Relaxed crystal structures

BiGaS3 (P-3m1), relaxed in r2SCAN+rVV10:
{"group": "P-3m1", "cell": {"a": 3.847, "c": 18.934}, "sites": [["Bi", "2c", 0, 0, 0.1568], ["Ga", "2d", "1/3", "2/3", 0.6298], ["S", "2d", "1/3", "2/3", 0.076], ["S", "2d", "1/3", "2/3", 0.7453], ["S", "2d", "1/3", "2/3", 0.4183]]}

BiIn3S6 (C2/m), relaxed in r2SCAN+rVV10:
{"group": "C2/m", "cell": {"a": 6.677, "b": 11.572, "c": 12.554, "beta": 100.3}, "sites": [["Bi", "4g", 0, 0.3336, 0], ["In", "4i", 0.4397, 0, 0.2818], ["In", "8j", 0.424, 0.3273, 0.2826], ["S", "4i", 0.6981, 0, 0.1404], ["S", "8j", 0.723, 0.3252, 0.1416], ["S", "4i", 0.1237, 0, 0.3674], ["S", "8j", 0.1304, 0.334, 0.3841]]}

Y3BiS6 (C2/m), relaxed in r2SCAN+rVV10:
{"group": "C2/m", "cell": {"a": 6.957, "b": 12.051, "c": 12.632, "beta": 100.58}, "sites": [["Bi", "4g", 0, 0.3333, 0], ["Y", "4i", 0.4261, 0, 0.277], ["Y", "8j", 0.4254, 0.3331, 0.277], ["S", "4i", 0.6972, 0, 0.1341], ["S", "8j", 0.7184, 0.3263, 0.1341], ["S", "4i", 0.1244, 0, 0.3734], ["S", "8j", 0.1252, 0.3334, 0.3755]]}

Lu3BiS6 (C2/m), relaxed in r2SCAN+rVV10:
{"group": "C2/m", "cell": {"a": 6.775, "b": 11.734, "c": 12.606, "beta": 100.32}, "sites": [["Bi", "4g", 0, 0.3333, 0], ["Lu", "4i", 0.4272, 0, 0.2771], ["Lu", "8j", 0.425, 0.3326, 0.2771], ["S", "4i", 0.7024, 0, 0.1373], ["S", "8j", 0.7175, 0.3283, 0.1373], ["S", "4i", 0.1243, 0, 0.3728], ["S", "8j", 0.1253, 0.3334, 0.3758]]}

Lu3BiS6 (P21/m), relaxed in r2SCAN+rVV10:
{"group": "P2_1/m", "cell": {"a": 6.731, "b": 3.907, "c": 19.172, "beta": 97.51}, "sites": [["Lu", "2e", 0.239, 0.25, -0.0026], ["Lu", "2e", 0.8097, 0.25, 0.6467], ["Lu", "2e", 0.6972, 0.25, 0.3548], ["Bi", "2e", 0.5095, 0.25, 0.8176], ["S", "2e", 0.8787, 0.25, 0.9258], ["S", "2e", 0.6023, 0.25, 0.0793], ["S", "2e", 0.1746, 0.25, 0.7343], ["S", "2e", 0.3349, 0.25, 0.2595], ["S", "2e", 0.4552, 0.25, 0.5822], ["S", "2e", 0.0581, 0.25, 0.4189]]}

Lu2BiInS6 (C2/m), relaxed in r2SCAN+rVV10:
{"group": "C2/m", "cell": {"a": 6.653, "b": 12.033, "c": 12.791, "beta": 99.61}, "sites": [["Bi", "4g", 0, 0.3379, 0], ["In", "4i", 0.4894, 0, 0.3182], ["Lu", "8j", 0.4337, 0.3328, 0.2683], ["S", "4i", 0.6932, 0, 0.1562], ["S", "8j", 0.7068, 0.3144, 0.1303], ["S", "4i", 0.1437, 0, 0.3615], ["S", "8j", 0.1446, 0.3225, 0.3825]]}

Lu2BiScS6 (C2/m), relaxed in r2SCAN+rVV10:
{"group": "C2/m", "cell": {"a": 6.704, "b": 11.605, "c": 12.567, "beta": 100.24}, "sites": [["Bi", "4g", 0, 0.3326, 0], ["Sc", "4i", 0.4304, 0, 0.2784], ["Lu", "8j", 0.4257, 0.3327, 0.2771], ["S", "4i", 0.6991, 0, 0.1403], ["S", "8j", 0.7167, 0.3302, 0.1382], ["S", "4i", 0.1361, 0, 0.3721], ["S", "8j", 0.121, 0.3382, 0.3756]]}

LuBiS3 (C2/m), relaxed in r2SCAN+rVV10:
{"group": "C2/m", "cell": {"a": 6.796, "b": 11.94, "c": 12.651, "beta": 100.42}, "sites": [["Bi", "4g", 0, 0.3379, 0], ["Bi", "4i", 0.4361, 0, 0.283], ["Lu", "8j", 0.4275, 0.3356, 0.2715], ["S", "4i", 0.7412, 0, 0.1342], ["S", "8j", 0.7115, 0.3162, 0.1338], ["S", "4i", 0.1229, 0, 0.3796], ["S", "8j", 0.1337, 0.3292, 0.379]]}

Lu5Bi3S12 (P21/m), relaxed in r2SCAN+rVV10:
{"group": "P2_1/m", "cell": {"a": 6.781, "b": 11.829, "c": 12.642, "beta": 100.37}, "sites": [["Bi", "4f", 0.7474, 0.5856, -0.0022], ["Bi", "2e", 0.1839, 0.25, 0.2856], ["Lu", "2e", 0.3225, 0.25, 0.7249], ["Lu", "4f", 0.1738, 0.5847, 0.2741], ["Lu", "4f", 0.678, 0.0832, 0.2742], ["S", "2e", 0.4898, 0.25, 0.1348], ["S", "2e", 0.0488, 0.25, 0.8637], ["S", "4f", 0.4671, 0.5773, 0.1382], ["S", "4f", 0.9617, 0.068, 0.133], ["S", "2e", 0.8705, 0.25, 0.3815], ["S", "2e", 0.6253, 0.25, 0.6289], ["S", "4f", 0.8757, 0.5835, 0.3735], ["S", "4f", 0.383, 0.0786, 0.3813]]}

Lu5Bi3S12 (Pm), relaxed in r2SCAN+rVV10:
{"group": "Pm", "cell": {"a": 11.107, "b": 3.91, "c": 11.211, "beta": 108.93}, "sites": [["Lu", "1a", 0.0686, 0, 0.1665], ["Lu", "1b", 0.9416, 0.5, 0.8441], ["Lu", "1a", 0.35, 0, 0.935], ["Lu", "1b", 0.6695, 0.5, 0.0976], ["Lu", "1a", 0.8282, 0, 0.5204], ["Bi", "1b", 0.1714, 0.5, 0.4947], ["Bi", "1a", 0.484, 0, 0.3258], ["Bi", "1b", 0.533, 0.5, 0.7054], ["S", "1a", 0.0103, 0, 0.3825], ["S", "1b", 0.9817, 0.5, 0.6239], ["S", "1a", 0.113, 0, 0.947], ["S", "1b", 0.8994, 0.5, 0.0696], ["S", "1a", 0.3995, 0, 0.5491], ["S", "1b", 0.627, 0.5, 0.4839], ["S", "1a", 0.5899, 0, 0.9301], ["S", "1b", 0.4316, 0.5, 0.1095], ["S", "1a", 0.707, 0, 0.2686], ["S", "1b", 0.3148, 0.5, 0.7711], ["S", "1a", 0.7784, 0, 0.7412], ["S", "1b", 0.2327, 0.5, 0.2767]]}

Lu5Bi3S12 (C2), relaxed in r2SCAN+rVV10:
{"group": "C2", "cell": {"a": 7.787, "b": 23.549, "c": 6.706, "beta": 124.96}, "sites": [["Lu", "2a", 0, 0.0417, 0], ["Bi", "2a", 0, 0.206, 0], ["Lu", "2a", 0, 0.3782, 0], ["Bi", "2a", 0, 0.8746, 0], ["Bi", "2b", 0, 0.4578, 0.5], ["Lu", "2b", 0, 0.2897, 0.5], ["Lu", "2b", 0, 0.123, 0.5], ["Lu", "2b", 0, 0.6292, 0.5], ["S", "4c", 0.2474, 0.05, 0.4808], ["S", "4c", 0.2424, 0.2049, 0.5091], ["S", "4c", 0.2333, 0.3729, 0.4878], ["S", "4c", 0.2433, 0.1225, 0], ["S", "4c", 0.2269, 0.2971, -0.0183], ["S", "4c", 0.2563, 0.459, 0.0087]]}
